Relaxed surfaces of Sc2Co3Si (P63/mmc)

Miller indices refer to the conventional cell with roughly a = 4.9 Å, c = 7.7 Å. A slab's termination, or an adsorbate's site, needn't be the most stable one. Unless it was free, the lattice is the bulk crystal's, which may come from another functional.

A (0001) slab with N added as an adsorbate (12 Co, 1 N, 8 Sc and 4 Si atoms), relaxed in RPBE with the first 13 atoms held:
25
Lattice="5.0553 0 0 0 8.756 0 0 0 22.4585" pbc="T T F"
Si 0 0.028 6.336
Sc 2.528 1.36 6.648
Sc 0 5.912 6.785
Co 0 1.607 7.993
Co 1.342 7.966 8.001
Co 3.714 7.966 8.001
Co 1.258 3.64 8.224
Co 3.797 3.64 8.224
Co 2.528 5.85 8.225
Sc 2.528 1.463 9.496
Sc 0 5.839 9.56
Si 0 0.007 9.807
Si 2.528 4.371 10.152
Sc 2.528 7.27 10.413
Sc 0 2.928 10.5
Co 0 7.3 11.717
Co 1.202 0.732 11.791
Co 3.855 0.732 11.791
Co 1.193 5.206 11.945
Co 3.862 5.206 11.944
Co 2.529 2.832 12.19
N 2.528 1.093 12.978
Sc 2.529 7.601 13.244
Sc 0 3.242 13.385
Si 2.528 4.618 13.685

A (0001) slab with N added as an adsorbate (12 Co, 1 N, 8 Sc and 4 Si atoms), relaxed in RPBE with the first 13 atoms held:
25
Lattice="5.0553 0 0 0 8.756 0 0 0 22.4585" pbc="T T F"
Si 0 0.028 6.336
Sc 2.528 1.36 6.648
Sc 0 5.912 6.785
Co 0 1.607 7.993
Co 1.342 7.966 8.001
Co 3.714 7.966 8.001
Co 1.258 3.64 8.224
Co 3.797 3.64 8.224
Co 2.528 5.85 8.225
Sc 2.528 1.463 9.496
Sc 0 5.839 9.56
Si 0 0.007 9.807
Si 2.528 4.371 10.152
Sc 2.528 7.288 10.419
Sc 0 2.924 10.457
Co 1.288 0.718 11.845
Co 3.768 0.718 11.845
Co 2.528 2.783 11.92
Co 0 7.278 11.896
Co 1.185 5.158 11.952
Co 3.871 5.158 11.952
N 0 0.027 12.915
Sc 2.528 7.191 13.241
Sc 0 2.892 13.312
Si 2.528 4.324 13.611

A (0001) slab (12 Co, 8 Sc and 4 Si atoms), relaxed in RPBE with the first 13 atoms held:
24
Lattice="5.0553 0 0 0 8.756 0 0 0 22.4585" pbc="T T F"
Si 0 0.028 6.336
Sc 2.528 1.36 6.648
Sc 0 5.912 6.785
Co 0 1.607 7.993
Co 1.342 7.966 8.001
Co 3.714 7.966 8.001
Co 1.258 3.64 8.224
Co 3.797 3.64 8.224
Co 2.528 5.85 8.225
Sc 2.528 1.463 9.496
Sc 0 5.839 9.56
Si 0 0.007 9.807
Si 2.528 4.371 10.152
Sc 2.528 7.294 10.397
Sc 0 2.92 10.463
Co 1.272 0.741 11.737
Co 3.785 0.741 11.737
Co 0 7.287 11.736
Co 2.529 2.776 11.962
Co 1.184 5.175 11.957
Co 3.872 5.174 11.957
Sc 2.529 7.246 13.17
Sc 0 3.022 13.306
Si 2.528 4.359 13.618
